Relaxed structures: P21/m TaS3(10-2) on I4/mcm BaTe2(112)

2 cells of TaS3(10-2) on 2 of BaTe2(112), with [010] along [11-1]; the film is strained by +1.2% and +0.4% in the plane and −0.2% along its normal. The learned potential PET-MAD placed the film on the substrate, for up to three pairs of terminations. DFT then relaxed up to 6 Å on each side of the interface, with the rest of the substrate held and the rest of the film rigid, and the same atoms of each slab alone.

The interface (28 Ba, 72 S, 24 Ta and 56 Te atoms), relaxed in r2SCAN+rVV10:
180
Lattice="6.7786 0 0 0 20.3824 0 0 0 50.4" pbc="T T F"
Te 5.68 7.645 6.753
Te 5.68 17.836 6.753
Te 4.517 1.152 7.676
Te 4.516 3.946 7.676
Te 4.517 11.343 7.676
Te 4.516 14.137 7.676
Ba 1.087 5.148 7.821
Ba 1.089 10.141 7.823
Ba 1.087 15.339 7.821
Ba 1.089 20.332 7.823
Te 3.592 7.648 8.578
Te 3.592 17.839 8.578
Te 1.753 2.55 10.129
Te 1.753 12.741 10.129
Ba 4.125 0.016 11.069
Ba 4.123 5.083 11.068
Te 0.747 6.253 11.093
Te 0.749 9.028 11.095
Ba 4.125 10.207 11.069
Ba 4.123 15.274 11.068
Te 0.747 16.444 11.093
Te 0.749 19.22 11.095
Te 6.461 2.548 12.001
Te 6.461 12.739 12.001
Te 4.729 7.643 13.52
Te 4.729 17.835 13.52
Ba 0.291 0 14.441
Te 3.68 1.152 14.441
Te 3.68 3.944 14.441
Ba 0.291 5.096 14.441
Ba 0.291 10.191 14.441
Te 3.68 11.343 14.441
Te 3.68 14.135 14.441
Ba 0.291 15.287 14.441
Te 2.631 7.643 15.362
Te 2.631 17.835 15.362
Te 0.899 2.548 16.881
Te 0.899 12.739 16.881
Ba 3.239 0 17.801
Ba 3.239 5.096 17.801
Te 6.628 6.247 17.801
Te 6.628 9.04 17.801
Ba 3.239 10.191 17.801
Ba 3.239 15.287 17.801
Te 6.628 16.439 17.801
Te 6.628 19.231 17.801
Te 5.579 2.548 18.722
Te 5.579 12.739 18.722
Te 3.847 7.643 20.241
Te 3.847 17.835 20.241
Ba 6.187 0 21.162
Te 2.798 1.152 21.162
Te 2.798 3.944 21.162
Ba 6.187 5.096 21.162
Ba 6.187 10.191 21.162
Te 2.798 11.343 21.162
Te 2.798 14.135 21.162
Ba 6.187 15.287 21.162
Te 1.748 7.643 22.082
Te 1.748 17.835 22.082
Te 0.017 2.548 23.601
Te 0.017 12.739 23.601
Ba 2.449 10.198 24.355
Te 5.711 6.212 24.51
Te 5.811 9 24.49
Te 5.842 19.209 24.542
Ba 2.435 20.372 24.53
Ba 2.293 5.071 24.592
Ba 2.388 15.282 24.592
Te 5.778 16.411 24.685
Te 4.705 2.563 25.468
Te 4.71 12.725 25.483
Te 2.933 7.702 26.798
Te 3.226 17.9 27.094
Te 1.737 11.456 27.332
Ba 5.518 0.16 27.806
Te 2.098 1.228 27.835
Ba 5.274 10.116 27.819
Te 1.656 14.174 27.83
Ba 5.194 5.189 27.885
Te 1.738 4.023 28.086
Ba 5.108 15.133 28.45
Te 0.904 7.501 28.658
Te 0.955 17.854 28.679
S 3.187 12.014 30.146
S 6.517 12.017 30.132
S 3.161 9.973 30.772
S 6.515 9.901 30.909
S 3.157 16.516 31.046
S 3.121 19.937 31.025
S 6.486 19.877 31.056
S 6.455 16.477 31.186
Ta 1.426 18.172 31.648
Ta 4.774 18.105 31.822
S 3.131 7.47 31.947
S 6.52 7.511 31.932
Ta 1.46 11.5 31.894
Ta 4.834 11.488 31.941
S 4.82 14.042 31.861
S 1.441 14.052 31.859
S 3.077 19.481 33.049
S 6.507 19.487 33.085
S 3.131 5.002 33.299
S 6.519 5.029 33.268
Ta 3.118 14.928 33.512
Ta 6.515 14.922 33.517
Ta 1.451 6.862 33.648
S 1.452 9.593 33.614
S 4.821 9.579 33.631
S 3.132 12.177 33.609
S 6.545 12.177 33.602
S 1.434 2.316 33.69
S 4.825 2.314 33.692
Ta 4.81 6.861 33.663
S 1.432 16.788 33.77
S 4.798 16.79 33.926
S 1.439 14.34 35.221
S 4.824 14.31 35.215
Ta 3.13 3.347 35.258
Ta 6.52 3.356 35.251
S 3.129 7.691 35.333
S 6.527 7.696 35.323
Ta 3.133 10.28 35.312
Ta 6.527 10.279 35.304
S 1.431 1.494 35.591
S 4.829 1.494 35.594
S 1.436 5.062 35.879
S 4.825 5.063 35.879
S 1.441 11.809 36.394
S 4.83 11.809 36.394
S 3.133 18.922 36.646
S 6.522 18.922 36.646
S 1.442 9.825 37.089
S 4.831 9.825 37.089
S 3.138 16.944 37.338
S 6.527 16.944 37.338
S 3.131 3.32 37.856
S 6.52 3.32 37.856
S 3.131 6.859 38.135
S 6.52 6.859 38.135
S 1.441 0.644 38.453
S 4.83 0.644 38.453
Ta 1.435 5.021 38.476
Ta 4.824 5.021 38.476
S 3.134 14.405 38.518
S 6.523 14.405 38.518
Ta 1.44 18.451 38.451
Ta 4.829 18.451 38.451
S 3.135 11.887 39.751
S 6.524 11.887 39.751
S 3.131 6.033 40.037
S 6.52 6.033 40.037
Ta 3.134 1.502 40.121
Ta 6.524 1.502 40.121
S 1.441 16.504 40.139
S 4.83 16.504 40.139
Ta 1.441 13.73 40.186
Ta 4.83 13.73 40.186
S 3.135 19.092 40.159
S 6.524 19.092 40.159
S 1.44 3.354 40.435
S 4.829 3.354 40.435
S 1.438 9.143 40.399
S 4.827 9.143 40.399
S 1.44 0.872 41.788
S 4.829 0.872 41.788
Ta 3.131 10.451 41.751
Ta 6.52 10.451 41.751
Ta 3.135 17.143 41.845
Ta 6.524 17.143 41.845
S 3.133 14.582 41.862
S 6.522 14.582 41.862
S 1.434 8.68 42.403
S 4.823 8.68 42.403
S 1.437 12.011 42.504
S 4.826 12.011 42.504
S 1.44 18.636 42.991
S 4.829 18.636 42.991
S 1.441 16.644 43.64
S 4.83 16.644 43.64

The strained slab of P21/m TaS3(10-2) alone (72 S and 24 Ta atoms), relaxed in r2SCAN+rVV10:
96
Lattice="6.7786 0 0 0 20.3824 0 0 0 26.88" pbc="T T F"
S 6.534 12.048 6.64
S 3.144 12.087 6.659
S 6.534 16.971 7.216
S 3.144 10.088 7.302
S 6.534 10.058 7.319
S 3.144 19.769 7.476
S 3.145 16.576 7.836
S 6.534 20.176 8.074
Ta 1.441 11.572 8.448
Ta 4.848 11.572 8.448
S 3.144 7.511 8.537
S 6.533 7.509 8.538
S 1.4 14.143 8.454
S 4.888 14.143 8.454
Ta 1.378 18.205 8.459
Ta 4.911 18.206 8.459
S 3.144 19.703 9.549
S 3.143 5.021 9.882
S 6.532 5.023 9.882
S 6.534 19.375 9.955
S 3.145 12.219 10.145
Ta 3.144 14.932 10.088
Ta 1.45 6.876 10.212
Ta 4.837 6.876 10.212
S 1.452 9.635 10.162
S 4.838 9.635 10.162
S 6.534 12.198 10.17
Ta 6.533 14.886 10.196
S 1.444 2.343 10.278
S 4.84 2.343 10.278
S 1.431 16.779 10.478
S 4.857 16.779 10.478
Ta 3.142 3.365 11.841
Ta 6.531 3.367 11.843
S 1.469 14.285 11.831
S 4.818 14.284 11.831
S 3.144 7.721 11.889
S 6.533 7.717 11.889
Ta 3.145 10.295 11.869
Ta 6.534 10.288 11.873
S 1.449 1.506 12.172
S 4.835 1.506 12.171
S 1.448 5.073 12.469
S 4.835 5.073 12.469
S 1.45 11.809 12.972
S 4.839 11.809 12.972
S 3.143 18.922 13.224
S 6.532 18.922 13.224
S 1.451 9.825 13.667
S 4.84 9.825 13.667
S 3.147 16.945 13.916
S 6.537 16.945 13.916
S 3.14 3.32 14.435
S 6.529 3.32 14.435
S 3.14 6.86 14.713
S 6.529 6.86 14.713
S 1.45 0.644 15.031
S 4.84 0.644 15.031
Ta 1.45 18.452 15.029
Ta 4.839 18.452 15.029
Ta 1.445 5.021 15.054
Ta 4.834 5.021 15.054
S 3.144 14.405 15.096
S 6.533 14.405 15.096
S 3.144 11.887 16.33
S 6.534 11.887 16.33
S 3.14 6.033 16.616
S 6.529 6.033 16.616
Ta 3.144 1.502 16.7
Ta 6.533 1.502 16.7
S 1.451 16.505 16.718
S 4.84 16.505 16.718
S 3.145 19.092 16.738
S 6.534 19.092 16.738
Ta 1.45 13.73 16.764
Ta 4.839 13.73 16.764
S 1.45 3.354 17.013
S 4.839 3.354 17.013
S 1.447 9.143 16.977
S 4.837 9.143 16.977
Ta 3.14 10.451 18.329
Ta 6.53 10.451 18.329
S 1.45 0.873 18.366
S 4.839 0.873 18.366
S 3.143 14.582 18.44
S 6.532 14.582 18.44
Ta 3.144 17.144 18.423
Ta 6.534 17.144 18.423
S 1.443 8.68 18.982
S 4.833 8.68 18.982
S 1.446 12.011 19.082
S 4.836 12.011 19.082
S 1.449 18.636 19.569
S 4.838 18.636 19.569
S 1.45 16.644 20.218
S 4.84 16.644 20.218

The interface (28 Ba, 72 S, 24 Ta and 56 Te atoms), relaxed in r2SCAN+rVV10:
180
Lattice="6.7786 0 0 0 20.3824 0 0 0 53.76" pbc="T T F"
Te 5.68 7.645 7.016
Te 5.68 17.836 7.016
Te 4.517 1.152 7.939
Te 4.516 3.946 7.94
Te 4.517 11.343 7.939
Te 4.516 14.137 7.94
Ba 1.087 5.148 8.084
Ba 1.089 10.141 8.086
Ba 1.087 15.339 8.084
Ba 1.089 20.332 8.086
Te 3.592 7.648 8.842
Te 3.592 17.839 8.842
Te 1.753 2.55 10.392
Te 1.753 12.741 10.392
Ba 4.125 0.016 11.332
Ba 4.123 5.083 11.331
Ba 4.125 10.207 11.332
Ba 4.123 15.274 11.331
Te 0.747 6.253 11.357
Te 0.749 9.028 11.358
Te 0.747 16.444 11.357
Te 0.749 19.22 11.358
Te 6.461 2.548 12.264
Te 6.461 12.739 12.264
Te 4.729 7.643 13.783
Te 4.729 17.835 13.783
Ba 0.291 0 14.704
Te 3.68 1.152 14.704
Te 3.68 3.944 14.704
Ba 0.291 5.096 14.704
Ba 0.291 10.191 14.704
Te 3.68 11.343 14.704
Te 3.68 14.135 14.704
Ba 0.291 15.287 14.704
Te 2.631 7.643 15.625
Te 2.631 17.835 15.625
Te 0.899 2.548 17.144
Te 0.899 12.739 17.144
Ba 3.239 0 18.064
Ba 3.239 5.096 18.064
Te 6.628 6.247 18.064
Te 6.628 9.04 18.064
Ba 3.239 10.191 18.064
Ba 3.239 15.287 18.064
Te 6.628 16.439 18.064
Te 6.628 19.231 18.064
Te 5.579 2.548 18.985
Te 5.579 12.739 18.985
Te 3.847 7.643 20.504
Te 3.847 17.835 20.504
Ba 6.187 0 21.425
Te 2.798 1.152 21.425
Te 2.798 3.944 21.425
Ba 6.187 5.096 21.425
Ba 6.187 10.191 21.425
Te 2.798 11.343 21.425
Te 2.798 14.135 21.425
Ba 6.187 15.287 21.425
Te 1.748 7.643 22.346
Te 1.748 17.835 22.346
Te 0.017 2.548 23.865
Te 0.017 12.739 23.865
Ba 2.412 5.115 24.73
Ba 2.433 20.369 24.688
Te 5.745 8.985 24.78
Ba 2.364 10.188 24.839
Ba 2.384 15.27 24.84
Te 5.778 16.469 24.78
Te 5.801 19.264 24.849
Te 5.777 6.195 24.874
Te 4.703 2.545 25.726
Te 4.76 12.698 25.788
Te 3.054 17.908 27.197
Te 2.913 7.604 27.303
Te 1.823 1.182 27.77
Te 1.8 3.935 27.83
Ba 5.457 10.011 28.113
Ba 5.405 15.348 28.103
Te 2.033 11.346 28.196
Te 1.971 14.154 28.228
Ba 5.247 0.226 28.456
Ba 5.226 4.933 28.53
Te 0.835 17.951 28.841
Te 0.877 7.501 29.19
S 3.682 2.561 30.389
S 6.721 2.56 30.379
S 3.471 20.326 31.545
S 5.196 5.856 31.577
S 0.135 20.342 31.563
S 1.808 4.511 31.77
Ta 1.805 1.887 31.928
S 5.192 17.648 31.943
S 1.79 17.543 31.965
Ta 5.191 1.716 32.054
Ta 3.669 5.224 33.333
Ta 6.71 5.224 33.333
S 1.795 7.05 33.477
Ta 0.133 18.671 33.503
Ta 3.476 18.674 33.504
S 0.105 2.745 33.594
S 3.505 2.742 33.599
S 5.197 16.828 33.855
S 1.817 16.851 33.948
S 1.804 0.033 34.131
S 5.195 20.372 34.151
S 5.19 6.775 34.7
S 0.113 13.928 34.903
S 3.5 13.927 34.902
S 1.804 5.687 35.037
S 5.19 4.822 35.265
S 0.112 11.935 35.599
S 3.501 11.935 35.599
S 0.11 18.675 36.113
S 3.5 18.677 36.111
S 0.11 1.86 36.372
S 3.498 1.86 36.372
Ta 1.804 0.007 36.735
Ta 5.194 0.008 36.738
Ta 1.807 13.456 36.714
Ta 5.196 13.457 36.711
S 1.806 16.032 36.722
S 5.194 16.038 36.695
S 0.112 9.389 36.793
S 3.498 9.389 36.793
S 0.109 6.905 38.137
S 3.498 6.905 38.137
S 0.107 1.059 38.282
S 3.497 1.059 38.282
S 1.808 11.541 38.423
S 5.197 11.541 38.423
S 0.113 14.117 38.42
S 3.502 14.117 38.42
Ta 0.11 16.9 38.37
Ta 3.499 16.9 38.37
Ta 1.804 8.749 38.473
Ta 5.194 8.749 38.473
S 1.802 4.212 38.565
S 5.192 4.212 38.565
S 1.806 18.741 38.707
S 5.195 18.741 38.707
S 1.804 16.265 40.048
S 5.194 16.265 40.048
Ta 0.108 5.257 40.108
Ta 3.497 5.257 40.108
S 0.109 9.61 40.137
S 3.498 9.61 40.137
Ta 0.111 12.183 40.127
Ta 3.501 12.183 40.127
S 1.803 3.415 40.471
S 5.192 3.415 40.471
S 1.804 6.966 40.729
S 5.193 6.966 40.729
S 1.806 13.689 41.257
S 5.195 13.689 41.257
S 0.099 0.275 41.589
S 3.489 0.275 41.589
S 1.806 11.701 41.931
S 5.196 11.701 41.931
S 0.101 18.796 42.456
S 3.49 18.796 42.456
S 0.107 5.18 42.672
S 3.496 5.18 42.672
S 0.106 8.706 43.031
S 3.495 8.706 43.031
Ta 1.801 6.851 43.336
Ta 5.19 6.851 43.336
S 1.803 2.489 43.369
S 5.192 2.489 43.369
Ta 1.797 0.026 43.466
Ta 5.186 0.026 43.466
S 0.106 7.858 44.914
S 3.495 7.858 44.914
Ta 0.113 3.266 45.101
Ta 3.502 3.266 45.101
S 0.103 0.346 45.159
S 3.492 0.346 45.159
S 1.805 5.143 45.302
S 5.194 5.143 45.302
S 1.8 2.633 46.721
S 5.189 2.633 46.721

The strained slab of P21/m TaS3(10-2) alone (72 S and 24 Ta atoms), relaxed in r2SCAN+rVV10:
96
Lattice="6.7786 0 0 0 20.3824 0 0 0 30.24" pbc="T T F"
S 0.025 2.51 6.947
S 3.567 2.511 6.947
S 0.131 20.308 8.195
S 3.464 20.308 8.195
S 1.797 4.609 8.43
S 5.186 5.367 8.387
Ta 5.187 1.715 8.529
Ta 1.798 1.843 8.507
S 1.798 17.605 8.598
S 5.188 17.633 8.588
Ta 0.044 5.13 10.108
Ta 3.55 5.13 10.108
Ta 0.109 18.659 10.149
Ta 3.488 18.659 10.149
S 0.099 2.664 10.204
S 3.494 2.664 10.204
S 1.799 16.806 10.508
S 5.188 16.807 10.486
S 1.797 6.902 10.67
S 1.799 20.372 10.783
S 5.188 20.361 10.776
S 5.186 6.647 11.434
S 0.106 13.899 11.537
S 3.495 13.899 11.537
S 5.186 4.677 11.94
S 1.797 5.287 11.967
S 0.107 11.911 12.227
S 3.495 11.912 12.227
S 0.102 18.636 12.753
S 3.494 18.636 12.753
S 0.106 1.817 12.998
S 3.489 1.817 12.998
Ta 1.801 13.427 13.347
Ta 5.19 13.428 13.346
S 1.799 16.003 13.339
S 5.189 16.003 13.337
S 0.105 9.355 13.427
S 3.493 9.355 13.427
Ta 1.798 20.349 13.368
Ta 5.187 20.352 13.368
S 0.103 6.87 14.771
S 3.492 6.87 14.771
S 0.102 1.025 14.916
S 3.491 1.025 14.916
Ta 0.104 16.865 15.004
Ta 3.493 16.865 15.004
Ta 1.798 8.714 15.107
Ta 5.188 8.714 15.107
S 1.802 11.506 15.057
S 5.191 11.506 15.057
S 0.107 14.082 15.054
S 3.496 14.082 15.054
S 1.797 4.177 15.199
S 5.186 4.177 15.199
S 1.8 18.706 15.341
S 5.189 18.706 15.341
Ta 0.102 5.223 16.742
Ta 3.492 5.223 16.742
S 1.798 16.231 16.682
S 5.188 16.231 16.682
S 0.103 9.575 16.772
S 3.492 9.575 16.772
Ta 0.106 12.148 16.761
Ta 3.495 12.148 16.761
S 1.797 3.381 17.105
S 5.186 3.381 17.105
S 1.798 6.931 17.363
S 5.187 6.931 17.363
S 1.8 13.654 17.891
S 5.189 13.654 17.891
S 0.094 0.241 18.223
S 3.483 0.241 18.223
S 1.8 11.666 18.565
S 5.19 11.666 18.565
S 0.095 18.762 19.09
S 3.485 18.762 19.09
S 0.101 5.146 19.306
S 3.49 5.146 19.306
S 0.101 8.671 19.665
S 3.49 8.671 19.665
S 1.797 2.454 20.003
S 5.186 2.454 20.003
Ta 1.795 6.816 19.97
Ta 5.184 6.816 19.97
Ta 1.791 20.374 20.1
Ta 5.18 20.374 20.1
S 0.1 7.824 21.548
S 3.489 7.824 21.548
Ta 0.107 3.232 21.735
Ta 3.496 3.232 21.735
S 0.097 0.311 21.793
S 3.486 0.311 21.793
S 1.799 5.109 21.936
S 5.188 5.109 21.936
S 1.794 2.598 23.355
S 5.183 2.598 23.355
